Relaxed structures: Fm-3m Ag(111) on I4/mmm Ba2ZnN2(110)

16 cells of Ag(111) on 3 of Ba2ZnN2(110), with [10-1] along [1-10]; the film is strained by +1.6% and −3.1% in the plane and +0.8% along its normal. The learned potential PET-MAD placed the film on the substrate, for up to three pairs of terminations. DFT then relaxed up to 6 Å on each side of the interface, with the rest of the substrate held and the rest of the film rigid, and the same atoms of each slab alone.

The interface (Ag80Ba48N48Zn24), relaxed in r2SCAN+rVV10:
200
Lattice="5.863 0 0 -2.9315 19.3712 0 0 0 46.08" pbc="T T F"
Ba 0 2.092 6.681
Ba 2.933 4.366 6.681
Zn -0.01 6.453 6.708
Ba 2.932 8.55 6.681
Ba 0.001 10.823 6.681
Zn 2.921 12.91 6.708
Ba 0 15.007 6.681
Ba 2.933 17.28 6.681
Zn -0.01 19.367 6.708
N 2.927 1.811 6.821
N -0.024 4.637 6.824
N -0.005 8.268 6.821
N 2.908 11.095 6.824
N 2.927 14.725 6.821
N -0.024 17.552 6.824
Zn 5.858 0 9.505
N -0.006 1.819 9.498
N 2.921 4.638 9.499
Zn 2.926 6.457 9.505
N 2.925 8.277 9.498
N -0.011 11.095 9.499
Zn -0.005 12.914 9.505
N -0.006 14.734 9.498
N 2.921 17.552 9.499
Ba 2.93 2.002 9.593
Ba -0.003 4.459 9.595
Ba -0.002 8.46 9.593
Ba 2.929 10.916 9.595
Ba 2.93 14.917 9.593
Ba -0.003 17.373 9.595
Zn 2.931 0 12.512
N 2.931 1.824 12.512
Ba 0 2.006 12.512
Ba 2.932 4.451 12.512
N 0 4.633 12.512
Zn 0 6.457 12.512
N 0 8.281 12.512
Ba 2.931 8.463 12.512
Ba 0 10.908 12.512
N 2.931 11.09 12.512
Zn 2.931 12.914 12.512
N 2.931 14.738 12.512
Ba 0 14.92 12.512
Ba 2.931 17.365 12.512
N 0 17.547 12.512
Zn 0 0 15.443
N 0 1.824 15.443
Ba 2.931 2.006 15.443
Ba 0 4.451 15.443
N 2.931 4.633 15.443
Zn 2.932 6.457 15.443
N 2.931 8.281 15.443
Ba 0 8.463 15.443
Ba 2.932 10.908 15.443
N 0 11.09 15.443
Zn 0 12.914 15.443
N 0 14.738 15.443
Ba 2.932 14.92 15.443
Ba 0 17.365 15.443
N 2.931 17.547 15.443
Zn 2.931 0 18.375
N 2.931 1.824 18.375
Ba 0 2.006 18.375
Ba 2.932 4.451 18.375
N 0 4.633 18.375
Zn 0 6.457 18.375
N 0 8.281 18.375
Ba 2.931 8.463 18.375
Ba 0 10.908 18.375
N 2.931 11.09 18.375
Zn 2.931 12.914 18.375
N 2.931 14.738 18.375
Ba 0 14.92 18.375
Ba 2.931 17.365 18.375
N 0 17.547 18.375
Zn 0 0 21.306
N 0 1.824 21.306
Ba 2.931 2.006 21.306
Ba 0 4.451 21.306
N 2.931 4.633 21.306
Zn 2.932 6.457 21.306
N 2.931 8.281 21.306
Ba 0 8.463 21.306
Ba 2.932 10.908 21.306
N 0 11.09 21.306
Zn 0 12.914 21.306
N 0 14.738 21.306
Ba 2.932 14.92 21.306
Ba 0 17.365 21.306
N 2.931 17.547 21.306
N 2.972 1.781 24.203
Ba 0.016 2 24.2
Ba 2.945 4.455 24.198
N 0.034 4.674 24.199
Zn -0.01 6.485 24.207
N -0.053 8.309 24.235
Ba 2.901 8.434 24.23
Zn 2.942 12.91 24.242
Ba 2.902 17.39 24.226
N -0.054 17.518 24.231
Zn -0.007 19.342 24.207
Ba 0.006 10.941 24.253
N 2.946 11.09 24.259
N 2.945 14.728 24.255
Ba 0.005 14.887 24.251
N 0.12 1.811 26.919
N 3.027 4.649 26.906
Ba 2.966 2.05 27.078
Ba 0.028 4.409 27.074
N 2.703 8.271 27.103
Ba -0.076 8.457 27.052
Ba 2.943 10.874 27.109
N 0.112 14.753 27.148
Ba 2.942 14.958 27.104
Ba -0.073 17.375 27.053
N 2.713 17.561 27.081
Zn 5.825 0.016 27.189
Zn 2.881 6.443 27.2
N 0.115 11.08 27.159
Zn 0.086 12.918 27.376
Ag 2.16 8.117 29.581
Ag 2.212 17.767 29.566
Ag 0.493 10.591 29.676
Ag 0.526 15.295 29.7
Ag 0.662 0.886 29.777
Ag 3.573 5.644 29.799
Ag -0.975 12.941 29.961
Ag 2.036 12.949 30.01
Ag 3.607 0.788 30.069
Ag 5.036 3.248 30.111
Ag 2.099 3.297 30.1
Ag 0.624 5.747 30.054
Ag -0.882 8.09 30.112
Ag -0.789 17.806 30.128
Ag 3.477 10.511 30.192
Ag -2.322 15.386 30.172
Ag 0.686 8.884 32.231
Ag 2.126 6.476 32.288
Ag 0.566 13.739 32.312
Ag 1.989 16.15 32.283
Ag -2.387 18.548 32.287
Ag 2.05 1.574 32.353
Ag 5.028 1.601 32.383
Ag 0.633 4.048 32.41
Ag 3.548 4.043 32.389
Ag -0.856 6.444 32.386
Ag 3.54 8.863 32.407
Ag -0.819 11.284 32.361
Ag 2.016 11.309 32.385
Ag 3.516 13.694 32.407
Ag -0.865 16.138 32.401
Ag 0.631 18.556 32.395
Ag 0.608 2.356 34.727
Ag 3.539 2.356 34.727
Ag 2.074 4.778 34.727
Ag 5.005 4.778 34.727
Ag 0.608 7.199 34.727
Ag 3.539 7.199 34.727
Ag -0.858 9.62 34.727
Ag 2.074 9.62 34.727
Ag 0.608 12.042 34.727
Ag 3.539 12.042 34.727
Ag -0.858 14.463 34.727
Ag 2.074 14.463 34.727
Ag -2.324 16.885 34.727
Ag 0.608 16.885 34.727
Ag -0.858 19.306 34.727
Ag 2.074 19.306 34.727
Ag 0.607 0.689 37.087
Ag 3.539 0.689 37.087
Ag 2.073 3.111 37.087
Ag 5.004 3.111 37.087
Ag 0.607 5.532 37.087
Ag 3.539 5.532 37.087
Ag -0.859 7.953 37.087
Ag 2.073 7.953 37.087
Ag 0.607 10.375 37.087
Ag 3.539 10.375 37.087
Ag -0.859 12.796 37.087
Ag 2.073 12.796 37.087
Ag 0.607 15.217 37.087
Ag 3.539 15.217 37.087
Ag -0.859 17.639 37.087
Ag 2.073 17.639 37.087
Ag 2.068 1.452 39.471
Ag 5 1.452 39.471
Ag 0.603 3.873 39.471
Ag 3.534 3.873 39.471
Ag -0.863 6.294 39.471
Ag 2.068 6.294 39.471
Ag 0.603 8.716 39.471
Ag 3.534 8.716 39.471
Ag -0.863 11.137 39.471
Ag 2.068 11.137 39.471
Ag 0.603 13.559 39.471
Ag 3.534 13.559 39.471
Ag -0.863 15.98 39.471
Ag 2.068 15.98 39.471
Ag -2.329 18.401 39.471
Ag 0.603 18.401 39.471

The strained slab of Fm-3m Ag(111) alone (Ag80), relaxed in r2SCAN+rVV10:
80
Lattice="5.863 0 0 -2.9315 19.3712 0 0 0 23.04" pbc="T T F"
Ag 0.599 0.864 6.779
Ag 3.532 0.866 6.779
Ag 2.066 3.285 6.78
Ag 4.997 3.286 6.778
Ag 0.6 5.706 6.779
Ag 3.531 5.708 6.777
Ag -0.867 8.129 6.777
Ag 2.066 8.128 6.777
Ag 0.602 10.549 6.778
Ag 3.533 10.55 6.78
Ag -0.865 12.97 6.781
Ag 2.066 12.971 6.785
Ag 0.6 15.393 6.778
Ag 3.532 15.393 6.779
Ag -0.864 17.815 6.778
Ag 2.065 17.814 6.778
Ag 2.066 1.619 9.159
Ag 4.999 1.619 9.158
Ag 0.6 4.041 9.158
Ag 3.531 4.041 9.158
Ag -0.866 6.462 9.157
Ag 2.067 6.462 9.158
Ag 0.601 8.883 9.156
Ag 3.533 8.882 9.159
Ag -0.865 11.304 9.158
Ag 2.067 11.305 9.158
Ag 0.599 13.725 9.161
Ag 3.53 13.727 9.158
Ag -0.866 16.146 9.157
Ag 2.065 16.148 9.158
Ag -2.331 18.567 9.157
Ag 0.6 18.57 9.159
Ag 0.6 2.359 11.52
Ag 3.531 2.359 11.52
Ag 2.066 4.78 11.52
Ag 4.997 4.78 11.52
Ag 0.6 7.202 11.52
Ag 3.531 7.202 11.52
Ag -0.866 9.623 11.52
Ag 2.066 9.623 11.52
Ag 0.6 12.044 11.52
Ag 3.531 12.044 11.52
Ag -0.866 14.466 11.52
Ag 2.066 14.466 11.52
Ag -2.332 16.887 11.52
Ag 0.6 16.887 11.52
Ag -0.866 19.309 11.52
Ag 2.066 19.309 11.52
Ag 0.599 0.692 13.879
Ag 3.531 0.692 13.879
Ag 2.065 3.113 13.879
Ag 4.996 3.113 13.879
Ag 0.599 5.534 13.879
Ag 3.531 5.534 13.879
Ag -0.867 7.956 13.879
Ag 2.065 7.956 13.879
Ag 0.599 10.377 13.879
Ag 3.531 10.377 13.879
Ag -0.867 12.799 13.879
Ag 2.065 12.799 13.879
Ag 0.599 15.22 13.879
Ag 3.531 15.22 13.879
Ag -0.867 17.641 13.879
Ag 2.065 17.641 13.879
Ag 2.061 1.454 16.263
Ag 4.992 1.454 16.263
Ag 0.595 3.876 16.263
Ag 3.526 3.876 16.263
Ag -0.871 6.297 16.263
Ag 2.06 6.297 16.263
Ag 0.595 8.718 16.263
Ag 3.526 8.718 16.263
Ag -0.871 11.14 16.263
Ag 2.061 11.14 16.263
Ag 0.595 13.561 16.263
Ag 3.526 13.561 16.263
Ag -0.871 15.983 16.263
Ag 2.061 15.983 16.263
Ag -2.337 18.404 16.263
Ag 0.595 18.404 16.263
